Relaxed structures: Fm-3m Pt(111) on R-3m B6As(10-11)

12 cells of Pt(111) on 3 of B6As(10-11), with [10-1] along [1-10-1]; the film is strained by +3.9% and −4.6% in the plane and +0.4% along its normal. The learned potential PET-MAD placed the film on the substrate, for up to three pairs of terminations. DFT then relaxed up to 6 Å on each side of the interface, with the rest of the substrate held and the rest of the film rigid, and the same atoms of each slab alone.

The interface (As24B144Pt72), relaxed in r2SCAN+rVV10:
240
Lattice="5.3108 0 0 0.0081 15.0183 0 0 0 46.08" pbc="T T F"
As 0.724 4.26 7.117
As 2.497 9.266 7.117
As 4.27 14.273 7.117
B 3.371 2.381 7.98
B 5.144 7.388 7.98
B 1.606 12.394 7.98
B 2.011 1.417 8.064
B 3.784 6.424 8.064
B 0.246 11.43 8.064
B 3.516 0.684 8.396
B 1.818 3.082 8.395
B 5.289 5.69 8.396
B 3.591 8.088 8.395
B 1.752 10.696 8.396
B 0.053 13.094 8.395
B 1.996 0.242 9.35
B 0.895 1.801 9.348
B 4.489 1.945 9.264
B 3.328 3.584 9.264
B 3.769 5.248 9.35
B 2.668 6.807 9.348
B 0.951 6.951 9.264
B 5.101 8.59 9.264
B 0.232 10.254 9.35
B 4.441 11.813 9.348
B 2.724 11.957 9.264
B 1.563 13.596 9.264
B 3.495 0.757 10.163
B 1.877 3.042 10.163
B 5.268 5.763 10.163
B 3.65 8.048 10.163
B 1.731 10.769 10.163
B 0.112 13.054 10.163
B 3.435 2.43 10.624
B 5.208 7.436 10.624
B 1.67 12.442 10.624
B 1.99 1.407 10.848
B 3.763 6.413 10.848
B 0.225 11.419 10.848
As 0.897 4.388 11.25
As 2.67 9.394 11.25
As 4.443 14.4 11.25
As 4.429 3.13 12.207
As 0.891 8.136 12.207
As 2.664 13.142 12.207
B 1.575 1.113 12.568
B 3.348 6.12 12.568
B 5.121 11.126 12.568
B 0.111 0.078 12.821
B 1.884 5.085 12.821
B 3.657 10.091 12.821
B 0.074 1.746 13.279
B 3.443 4.493 13.279
B 1.847 6.752 13.279
B 5.216 9.499 13.279
B 3.62 11.758 13.279
B 1.678 14.505 13.279
B 2.671 0.725 14.069
B 1.575 2.276 14.069
B 4.444 5.731 14.069
B 3.348 7.282 14.069
B 0.907 10.737 14.069
B 5.121 12.288 14.069
B 4.42 0.533 14.218
B 1.979 3.989 14.218
B 0.883 5.54 14.218
B 3.752 8.995 14.218
B 2.656 10.546 14.218
B 0.214 14.001 14.218
B 0.111 1.772 15.008
B 3.48 4.519 15.008
B 1.884 6.778 15.008
B 5.253 9.525 15.008
B 3.657 11.784 15.008
B 1.715 14.531 15.008
B 1.67 1.18 15.466
B 3.443 6.186 15.466
B 5.216 11.193 15.466
B 0.206 0.145 15.719
B 1.979 5.152 15.719
B 3.752 10.158 15.719
As 4.436 3.135 16.08
As 0.898 8.141 16.08
As 2.671 13.147 16.08
As 2.656 1.877 17.054
As 4.429 6.883 17.054
As 0.891 11.889 17.054
B 1.575 4.867 17.415
B 3.348 9.873 17.415
B 5.121 14.879 17.415
B 0.111 3.832 17.668
B 1.884 8.838 17.668
B 3.657 13.844 17.668
B 3.612 0.493 18.126
B 1.67 3.24 18.126
B 0.074 5.499 18.126
B 3.443 8.246 18.126
B 1.847 10.505 18.126
B 5.216 13.252 18.126
B 5.113 1.023 18.916
B 2.671 4.478 18.916
B 1.575 6.029 18.916
B 4.444 9.484 18.916
B 3.348 11.035 18.916
B 0.907 14.491 18.916
B 0.206 2.736 19.064
B 4.42 4.287 19.064
B 1.979 7.742 19.064
B 0.883 9.293 19.064
B 3.752 12.748 19.064
B 2.656 14.299 19.064
B 3.649 0.519 19.855
B 1.707 3.266 19.855
B 0.111 5.525 19.855
B 3.48 8.272 19.855
B 1.884 10.531 19.855
B 5.253 13.278 19.855
B 1.67 4.934 20.313
B 3.443 9.94 20.313
B 5.216 14.946 20.313
B 0.206 3.899 20.566
B 1.979 8.905 20.566
B 3.752 13.911 20.566
As 2.66 1.88 20.916
As 4.437 6.888 20.917
As 0.898 11.894 20.915
As 0.884 0.624 21.898
As 2.663 5.631 21.896
As 4.436 10.639 21.897
B 5.107 3.606 22.267
B 1.574 8.613 22.263
B 3.342 13.624 22.27
B 3.648 2.578 22.489
B 0.116 7.584 22.491
B 1.875 12.588 22.496
B 5.201 1.98 22.964
B 3.612 4.244 22.966
B 1.672 6.989 22.96
B 0.082 9.252 22.964
B 3.443 12.005 22.956
B 1.838 14.25 22.963
B 0.876 3.217 23.789
B 5.109 4.754 23.796
B 2.661 8.226 23.781
B 1.577 9.763 23.786
B 4.428 13.241 23.813
B 3.341 14.767 23.792
B 3.736 1.456 23.868
B 2.625 3.038 23.866
B 0.207 6.465 23.872
B 4.409 8.044 23.869
B 1.967 11.472 23.867
B 0.852 13.035 23.892
B 5.208 1.992 24.702
B 3.644 4.25 24.7
B 1.688 7.01 24.691
B 0.123 9.267 24.702
B 3.463 12.018 24.669
B 1.858 14.258 24.68
B 1.688 8.678 25.243
B 3.642 2.577 25.291
B 5.211 3.665 25.253
B 0.124 7.59 25.295
B 1.941 12.583 25.299
B 3.378 13.681 25.258
As 1.029 0.714 25.782
As 2.672 5.642 25.815
As 4.316 10.568 25.764
Pt 2.582 1.999 27.046
Pt 0.92 4.238 27.035
Pt 2.779 9.235 27.002
Pt 4.417 7.023 27.077
Pt 1.892 11.924 27.318
Pt 3.429 14.321 27.302
Pt 4.6 11.897 27.728
Pt 0.717 14.32 27.703
Pt 5.086 1.883 27.793
Pt 3.675 4.422 27.803
Pt 1.684 6.85 27.82
Pt 0.289 9.348 27.805
Pt 2.059 0.328 29.806
Pt 3.228 7.812 29.831
Pt 1.851 10.326 29.826
Pt 4.7 0.269 29.936
Pt 3.468 2.741 29.864
Pt 2.068 5.224 29.885
Pt 0.647 12.805 29.944
Pt 3.273 12.845 29.873
Pt 0.827 2.824 29.958
Pt 4.741 5.347 29.969
Pt 0.555 7.815 29.984
Pt 4.472 10.315 29.969
Pt 3.329 1.211 32.15
Pt 0.683 1.204 32.208
Pt 2.055 3.719 32.172
Pt 4.697 3.708 32.216
Pt 0.696 6.212 32.181
Pt 3.339 6.247 32.203
Pt 4.591 8.724 32.184
Pt 1.951 8.751 32.196
Pt 0.606 11.226 32.206
Pt 3.248 11.24 32.17
Pt 1.976 13.744 32.176
Pt 4.627 13.725 32.198
Pt 1.984 2.1 34.448
Pt 4.639 2.1 34.448
Pt 0.657 4.604 34.448
Pt 3.313 4.604 34.448
Pt 1.986 7.106 34.448
Pt 4.642 7.106 34.448
Pt 0.66 9.61 34.448
Pt 3.315 9.61 34.448
Pt 1.989 12.113 34.448
Pt 4.644 12.113 34.448
Pt 0.663 14.616 34.448
Pt 3.318 14.616 34.448
Pt 1.984 0.442 36.703
Pt 4.639 0.442 36.703
Pt 0.658 2.945 36.703
Pt 3.313 2.945 36.703
Pt 1.987 5.448 36.703
Pt 4.642 5.448 36.703
Pt 0.66 7.951 36.703
Pt 3.316 7.951 36.703
Pt 1.989 10.454 36.703
Pt 4.645 10.454 36.703
Pt 0.663 12.957 36.703
Pt 3.318 12.957 36.703
Pt 0.658 1.271 38.998
Pt 3.314 1.271 38.998
Pt 1.987 3.775 38.998
Pt 4.643 3.775 38.998
Pt 0.661 6.278 38.998
Pt 3.316 6.278 38.998
Pt 1.99 8.781 38.998
Pt 4.645 8.781 38.998
Pt 0.664 11.284 38.998
Pt 3.319 11.284 38.998
Pt 1.993 13.787 38.998
Pt 4.648 13.787 38.998

The strained slab of Fm-3m Pt(111) alone (Pt72), relaxed in r2SCAN+rVV10:
72
Lattice="5.3108 0 0 0.0081 15.0183 0 0 0 25.6" pbc="T T F"
Pt 2.025 1.946 7.145
Pt 4.68 1.944 7.145
Pt 0.698 4.447 7.145
Pt 3.353 4.449 7.145
Pt 2.029 6.953 7.145
Pt 4.684 6.951 7.145
Pt 0.702 9.454 7.145
Pt 3.358 9.455 7.146
Pt 2.031 11.958 7.145
Pt 4.686 11.957 7.145
Pt 0.704 14.46 7.144
Pt 3.36 14.461 7.146
Pt 2.024 0.334 9.431
Pt 4.68 0.333 9.432
Pt 0.697 2.836 9.432
Pt 3.352 2.837 9.431
Pt 2.026 5.339 9.431
Pt 4.681 5.339 9.432
Pt 0.7 7.842 9.432
Pt 3.356 7.842 9.431
Pt 2.03 10.345 9.431
Pt 4.686 10.345 9.432
Pt 0.704 12.848 9.431
Pt 3.36 12.849 9.431
Pt 0.697 1.217 11.682
Pt 3.353 1.218 11.682
Pt 2.026 3.72 11.682
Pt 4.681 3.72 11.682
Pt 0.7 6.223 11.682
Pt 3.355 6.223 11.682
Pt 2.029 8.727 11.683
Pt 4.684 8.726 11.682
Pt 0.703 11.229 11.682
Pt 3.358 11.23 11.682
Pt 2.032 13.733 11.682
Pt 4.687 13.732 11.682
Pt 2.025 2.071 13.926
Pt 4.681 2.071 13.926
Pt 0.699 4.574 13.926
Pt 3.354 4.574 13.926
Pt 2.028 7.077 13.926
Pt 4.683 7.077 13.926
Pt 0.702 9.581 13.926
Pt 3.357 9.581 13.926
Pt 2.031 12.084 13.926
Pt 4.686 12.084 13.926
Pt 0.704 14.587 13.926
Pt 3.36 14.587 13.926
Pt 2.026 0.412 16.182
Pt 4.681 0.412 16.182
Pt 0.699 2.916 16.182
Pt 3.355 2.916 16.182
Pt 2.028 5.418 16.182
Pt 4.684 5.418 16.182
Pt 0.702 7.922 16.182
Pt 3.357 7.922 16.182
Pt 2.031 10.425 16.182
Pt 4.686 10.425 16.182
Pt 0.705 12.928 16.182
Pt 3.36 12.928 16.182
Pt 0.7 1.242 18.477
Pt 3.355 1.242 18.477
Pt 2.029 3.745 18.477
Pt 4.684 3.745 18.477
Pt 0.702 6.248 18.477
Pt 3.358 6.248 18.477
Pt 2.031 8.752 18.477
Pt 4.687 8.752 18.477
Pt 0.705 11.255 18.477
Pt 3.361 11.255 18.477
Pt 2.034 13.758 18.477
Pt 4.69 13.758 18.477
